Relaxed surfaces of SrBaTe2O6 (P21)

Miller indices refer to the conventional cell with roughly a = 6.9 Å, b = 7.4 Å, c = 8.9 Å, beta = 127.0°. A slab's termination, or an adsorbate's site, needn't be the most stable one. Unless it was free, the lattice is the bulk crystal's, which may come from another functional.

A (100) slab (4 Ba, 24 O, 4 Sr and 8 Te atoms), relaxed in r2SCAN+rVV10:
40
Lattice="7.3447 0 0 0 8.8545 0 0 0 25.6084" pbc="T T F"
Te 1.178 6.282 7.875
O 0.348 7.921 8.02
Te 2.462 1.608 8.059
O 2.905 3.394 8.301
O 7.205 5.145 8.547
O 3.909 0.689 8.799
Ba 4.722 4.942 9.326
O 2.308 6.293 9.392
Sr 6.314 0.406 9.512
O 1.337 1.437 9.562
O 6.045 2.708 10.588
Ba 1.078 3.946 10.642
O 4.999 7.253 10.688
Sr 2.709 8.388 10.82
O 3.574 3.674 11.413
O 0.222 8.023 11.361
O 4.408 0.984 12.143
Te 5.006 2.751 12.154
O 6.595 5.398 12.174
Te 6.12 7.205 12.199
Te 2.448 5.799 13.409
O 2.923 7.606 13.434
Te 1.333 1.399 13.455
O 0.736 3.166 13.466
O 7.246 0.476 14.196
O 3.894 4.982 14.248
Sr 6.381 4.616 14.789
O 1.326 5.751 14.921
Ba 4.751 0.204 14.967
O 2.372 1.442 15.02
O 5.009 2.713 16.046
Sr 2.641 3.744 16.097
O 5.98 6.712 16.216
Ba 1.05 8.063 16.283
O 0.237 3.461 16.809
O 3.532 7.86 17.061
O 6.578 0.756 17.308
Te 6.134 2.542 17.55
O 4.02 5.083 17.589
Te 4.85 6.723 17.733

A (100) slab (6 Ba, 36 O, 6 Sr and 12 Te atoms), relaxed in r2SCAN+rVV10 with the first 28 atoms held:
60
Lattice="7.3447 0 0 0 8.8545 0 0 0 31.1107" pbc="T T F"
Te 6.115 7.281 12.102
O 4.33 0.952 12.206
Te 4.956 2.703 12.153
O 6.553 5.461 12.159
O 0.658 3.198 13.402
O 2.88 7.543 13.449
Te 1.283 1.447 13.456
Te 2.443 5.723 13.506
O 7.174 0.571 14.203
O 3.897 4.934 14.354
Sr 6.38 4.6 14.783
Ba 4.671 0.2 14.868
O 2.33 1.52 15.011
O 1.336 5.695 15.022
O 5.008 2.605 16.089
O 6.002 6.78 16.099
Ba 0.999 8.1 16.243
Sr 2.708 3.7 16.328
O 0.225 3.366 16.757
O 3.501 7.729 16.907
Te 6.115 2.577 17.604
O 6.553 0.757 17.661
O 4.33 5.102 17.708
Te 4.956 6.853 17.655
O 0.658 7.348 18.905
Te 2.443 1.019 19.008
O 2.88 2.839 18.952
Te 1.283 5.597 18.958
Te 1.176 6.247 7.862
Te 2.453 1.638 8.019
O 0.374 7.904 7.956
O 2.893 3.424 8.262
O 7.177 5.146 8.548
O 3.893 0.719 8.772
Ba 4.699 4.931 9.343
Sr 6.318 0.419 9.389
O 2.288 6.278 9.392
O 1.316 1.464 9.51
O 6.003 2.649 10.593
O 5.003 7.305 10.584
Ba 1.034 3.95 10.657
Sr 2.686 8.388 10.792
O 0.224 8.078 11.266
O 3.528 3.626 11.405
O 7.201 4.674 19.706
O 3.896 0.222 19.845
Sr 6.359 8.766 20.319
O 1.331 0.995 20.526
Ba 4.706 4.35 20.454
O 2.33 5.651 20.517
O 4.988 6.836 21.601
O 5.961 2.022 21.718
Sr 2.645 7.881 21.722
Ba 1.027 3.369 21.768
O 0.22 7.581 22.339
O 3.505 3.154 22.563
O 6.566 4.876 22.848
Te 6.125 6.662 23.091
O 4.046 0.396 23.155
Te 4.849 2.053 23.249
